Relaxed crystal structures

Ti4BN2 (Cmcm), relaxed in PBEsol:
{"group": "Cmcm", "cell": {"a": 3.02, "b": 9.819, "c": 10.155}, "sites": [["Ti", "4a", 0, 0, 0], ["Ti", "4c", 0, 0.4423, 0.25], ["Ti", "8f", 0, 0.2693, 0.6153], ["B", "4c", 0, 0.1075, 0.25], ["N", "8f", 0, 0.3643, 0.0634]]}
